Relaxed structures: In0.4375Al0.1875Ga0.375P/In0.1875Al0.8125P on Al0.25Ga0.75P(001)

Each layer is strained to the substrate's lattice, and an alloy is one quasirandom cell.

Bulk In0.4375Al0.1875Ga0.375P, strained in its (001) plane (3 Al, 6 Ga, 7 In and 16 P atoms), relaxed in r2SCAN+rVV10:
32
Lattice="7.6962 0 0 0 7.6962 0 0 0 11.6428" pbc="T T T"
In 3.865 0.049 0.699
In 7.682 0.044 0.703
In 3.861 3.803 0.695
Ga 7.675 3.802 0.695
P 5.876 3.737 2.177
P 1.813 3.752 2.152
P 1.927 0.093 2.28
P 5.771 0.099 2.304
Al 1.886 1.962 3.683
Al 5.802 1.959 3.691
In 1.885 5.732 3.695
In 5.809 5.729 3.695
P 3.854 2.04 5.007
P 7.681 1.93 5.125
P 3.849 5.67 5.219
P 7.692 5.777 5.329
In 3.87 0.062 6.577
Ga 7.675 0.054 6.585
Ga 3.87 3.795 6.574
Ga 7.68 3.802 6.579
P 1.927 3.737 7.891
P 1.817 0.108 8.002
P 5.778 3.827 7.983
P 5.878 0.008 8.092
Al 1.89 1.959 9.4
Ga 5.807 1.951 9.408
In 1.893 5.735 9.4
Ga 5.814 5.734 9.409
P 3.844 1.925 10.684
P 0.003 2.029 10.807
P 3.949 5.775 10.813
P 7.606 5.67 10.933

A superlattice of the two layers (25 Al, 7 Ga, 16 In and 48 P atoms), relaxed in r2SCAN:
96
Lattice="7.6962 0 0 0 7.6962 0 0 0 34.3682" pbc="T T T"
In 0.005 0.026 0.716
In 3.842 0.032 0.715
Ga 0.003 3.81 0.683
In 3.841 3.821 0.763
P 1.794 3.747 2.192
P 5.898 3.752 2.173
P 1.924 0.094 2.313
P 5.771 0.087 2.293
Al 1.882 1.958 3.71
Al 5.807 1.957 3.674
In 1.879 5.732 3.719
In 5.814 5.731 3.705
P 3.864 2.042 5.005
P 7.671 1.928 5.13
P 3.853 5.667 5.226
P 7.687 5.778 5.345
In 3.872 0.064 6.576
Ga 7.67 0.056 6.59
Ga 3.873 3.793 6.579
Ga 7.677 3.8 6.584
P 1.926 3.734 7.89
P 1.815 0.109 7.998
P 5.779 3.826 7.986
P 5.879 0.008 8.092
Ga 5.81 1.95 9.404
Al 1.885 1.957 9.396
In 1.888 5.736 9.396
Ga 5.817 5.734 9.405
P 3.844 1.915 10.664
P 0.001 2.034 10.808
P 3.95 5.787 10.796
P 7.604 5.663 10.937
In 7.678 0.045 12.338
In 3.871 0.054 12.334
In 3.863 3.803 12.292
Ga 7.669 3.799 12.353
P 1.846 3.749 13.769
P 5.839 3.727 13.811
P 1.928 0.095 13.903
P 5.774 0.108 13.945
Al 1.92 1.964 15.298
Al 5.774 1.961 15.342
In 1.922 5.73 15.304
In 5.772 5.727 15.316
P 0.01 2.037 16.686
P 3.836 1.954 16.716
P 0.003 5.672 16.878
P 3.843 5.764 16.902
Al 3.844 0.047 18.152
In 0.004 0.056 18.235
Al 0.004 3.806 18.241
Al 3.844 3.815 18.187
P 1.952 3.823 19.593
P 5.745 3.821 19.585
P 2.058 0.023 19.662
P 5.638 0.025 19.654
Al 1.983 1.938 21.008
Al 5.713 1.938 21.004
Al 1.981 5.758 20.962
Al 5.715 5.758 20.955
P 7.695 1.923 22.241
P 7.694 5.774 22.208
P 3.85 5.765 22.424
P 3.849 1.933 22.459
In -0.001 3.857 23.816
Al 3.849 3.857 23.815
In -0.001 7.688 23.815
Al 3.849 7.69 23.822
P 2.037 3.852 25.283
P 5.659 3.851 25.284
P 2.024 7.694 25.301
P 5.672 7.694 25.302
Al 1.979 1.935 26.645
Al 5.717 1.935 26.646
Al 1.979 5.763 26.645
Al 5.717 5.763 26.646
P 0 2.018 27.915
P 0 5.678 27.907
P 3.848 1.912 28.096
P 3.848 5.784 28.089
Al -0.001 3.853 29.377
Al 3.849 3.853 29.44
In 7.695 7.691 29.392
Al 3.849 7.69 29.485
P 1.905 3.858 30.778
P 5.791 3.859 30.782
P 1.986 7.684 30.912
P 5.71 7.684 30.915
Al 1.916 1.961 32.182
Al 5.78 1.961 32.186
Al 1.913 5.732 32.225
Al 5.782 5.732 32.23
P 0.002 2.009 33.55
P 3.846 1.952 33.488
P 0.003 5.678 33.618
P 3.845 5.749 33.552
